Relaxed structures: Fm-3m Ag(100) on P21/c Ag2SiS3(001)

5 cells of Ag(100) on 1 of Ag2SiS3(001), with [031] along [100]; the film is strained by +2.4% and +2.1% in the plane and −3.1% along its normal. The learned potential PET-MAD placed the film on the substrate, for up to three pairs of terminations. DFT then relaxed up to 6 Å on each side of the interface, with the rest of the substrate held and the rest of the film rigid, and the same atoms of each slab alone.

The interface (Ag46S24Si8), relaxed in r2SCAN+rVV10:
78
Lattice="6.5875 0 0 0 6.6115 0 0 0 48" pbc="T T F"
Ag 4.303 3.221 7.423
S 6.163 1.689 7.583
S 2.569 4.848 7.557
Ag 0.416 3.919 8.425
S 3.099 1.187 9.214
Si 5.276 1.073 9.381
Si 3.235 5.642 9.376
S 5.388 5.536 9.65
Ag 1.721 2.577 10.798
S 2.267 4.996 11.132
S 5.896 2.011 11.152
Ag 0.806 0.223 12.321
Ag 4.195 3.529 12.29
S 2.739 1.676 13.417
S 5.68 5.317 13.469
Ag 3.27 5.88 13.949
S 6.185 2.176 14.909
Si 1.756 2.28 15.169
Si 6.295 4.332 15.206
S 1.866 4.436 15.466
Ag 4.781 0.731 16.426
S 2.371 1.294 16.906
S 5.312 4.935 16.958
Ag 3.855 3.083 18.085
Ag 0.658 6.388 18.054
S 5.789 1.629 19.181
S 2.142 4.6 19.233
Ag 6.32 4.037 19.713
S 2.647 1.13 20.674
Si 4.806 1.026 20.933
Si 2.757 5.585 20.971
S 4.916 5.482 21.23
Ag 1.243 2.574 22.19
S 5.421 2.011 22.67
S 1.774 4.982 22.722
Ag 0.318 0.223 23.849
Ag 3.708 3.529 23.819
S 2.257 1.767 24.955
S 5.202 5.237 24.968
Ag 2.854 5.993 25.322
S 5.886 2.122 26.689
Si 1.45 2.438 26.772
Si 5.761 4.319 26.763
S 1.345 4.635 26.86
S 2.452 1.828 28.496
S 4.702 4.887 28.463
Ag 5.326 0.779 28.847
Ag 1.692 6.039 28.965
Ag 0.825 1.472 30.72
Ag 4.839 2.781 30.743
Ag 6.183 5.359 30.73
Ag 2.203 4.021 30.779
Ag 3.549 0.099 30.92
Ag 5.527 0.783 32.708
Ag 2.844 2.101 32.749
Ag 0.221 3.409 32.734
Ag 1.521 6.043 32.69
Ag 4.197 4.7 32.752
Ag 3.52 0.099 34.678
Ag 0.89 1.414 34.694
Ag 4.841 2.739 34.718
Ag 2.196 4.075 34.714
Ag 6.155 5.401 34.691
Ag 5.497 0.762 36.666
Ag 2.861 2.084 36.666
Ag 0.227 3.406 36.666
Ag 4.179 4.729 36.666
Ag 1.544 6.051 36.666
Ag 3.517 0.102 38.654
Ag 0.882 1.424 38.654
Ag 4.834 2.747 38.654
Ag 2.199 4.069 38.654
Ag 6.152 5.391 38.654
Ag 5.491 0.762 40.592
Ag 2.856 2.084 40.592
Ag 0.221 3.406 40.592
Ag 4.174 4.729 40.592
Ag 1.539 6.051 40.592

The strained slab of Fm-3m Ag(100) alone (Ag30), relaxed in r2SCAN+rVV10:
30
Lattice="6.5875 0 0 0 6.6115 0 0 0 23.04" pbc="T T F"
Ag 3.515 0.102 6.607
Ag 0.88 1.425 6.607
Ag 4.833 2.747 6.607
Ag 2.198 4.069 6.607
Ag 6.15 5.392 6.607
Ag 5.492 0.762 8.545
Ag 2.857 2.084 8.545
Ag 0.222 3.407 8.545
Ag 4.175 4.729 8.545
Ag 1.54 6.051 8.545
Ag 3.517 0.1 10.532
Ag 0.882 1.422 10.532
Ag 4.835 2.744 10.532
Ag 2.2 4.067 10.532
Ag 6.152 5.389 10.532
Ag 5.495 0.76 12.508
Ag 2.86 2.083 12.508
Ag 0.225 3.405 12.508
Ag 4.177 4.727 12.508
Ag 1.542 6.05 12.508
Ag 3.515 0.101 14.495
Ag 0.88 1.423 14.495
Ag 4.832 2.745 14.495
Ag 2.197 4.068 14.495
Ag 6.15 5.39 14.495
Ag 5.489 0.76 16.433
Ag 2.854 2.083 16.433
Ag 0.219 3.405 16.433
Ag 4.172 4.727 16.433
Ag 1.537 6.05 16.433

The interface (Ag46S24Si8), relaxed in r2SCAN+rVV10:
78
Lattice="6.5875 0 0 0 6.6115 0 0 0 48" pbc="T T F"
Ag 1.052 6.537 7.426
S 6.018 1.668 7.503
S 2.569 4.672 7.646
Ag 0.326 3.821 8.433
S 3.085 1.165 9.208
Si 5.247 1.034 9.343
Si 3.2 5.605 9.413
S 5.347 5.491 9.655
Ag 1.731 2.574 10.798
S 5.893 2.005 11.092
S 2.252 4.991 11.187
Ag 0.806 0.223 12.316
Ag 4.195 3.529 12.285
S 2.739 1.676 13.412
S 5.68 5.317 13.464
Ag 3.27 5.88 13.944
S 6.185 2.176 14.904
Si 1.756 2.28 15.164
Si 6.295 4.332 15.201
S 1.866 4.436 15.461
Ag 4.781 0.731 16.421
S 2.371 1.294 16.901
S 5.312 4.935 16.953
Ag 0.658 6.388 18.049
Ag 3.855 3.083 18.08
S 5.789 1.629 19.176
S 2.142 4.6 19.228
Ag 6.32 4.037 19.708
S 2.647 1.13 20.669
Si 4.806 1.026 20.928
Si 2.757 5.585 20.966
S 4.916 5.482 21.225
Ag 1.243 2.574 22.185
S 5.421 2.011 22.665
S 1.774 4.982 22.717
Ag 0.318 0.223 23.845
Ag 3.708 3.529 23.813
S 2.174 1.664 24.93
S 5.285 5.297 24.983
Ag 2.904 5.932 25.341
Si 1.236 2.215 26.728
S 5.631 2.339 26.683
Si 5.947 4.494 26.795
S 1.559 4.383 26.858
S 1.815 1.11 28.391
S 5.353 5.456 28.551
Ag 4.308 1.679 28.829
Ag 2.961 4.614 28.973
Ag 6.285 1.178 30.742
Ag 2.261 2.518 30.718
Ag 4.985 3.75 30.725
Ag 0.933 5.146 30.772
Ag 3.597 6.506 30.905
Ag 1.606 0.531 32.749
Ag 4.29 1.863 32.705
Ag 0.327 3.153 32.73
Ag 2.949 4.46 32.676
Ag 5.6 5.786 32.743
Ag 6.242 1.177 34.714
Ag 2.308 2.497 34.687
Ag 4.923 3.824 34.686
Ag 0.987 5.133 34.707
Ag 3.611 6.462 34.674
Ag 1.638 0.512 36.66
Ag 4.273 1.835 36.66
Ag 0.32 3.157 36.66
Ag 2.955 4.479 36.66
Ag 5.59 5.802 36.66
Ag 6.246 1.172 38.648
Ag 2.293 2.495 38.648
Ag 4.928 3.817 38.648
Ag 0.976 5.139 38.648
Ag 3.611 6.462 38.648
Ag 1.633 0.513 40.586
Ag 4.268 1.835 40.586
Ag 0.315 3.157 40.586
Ag 2.95 4.48 40.586
Ag 5.585 5.802 40.586
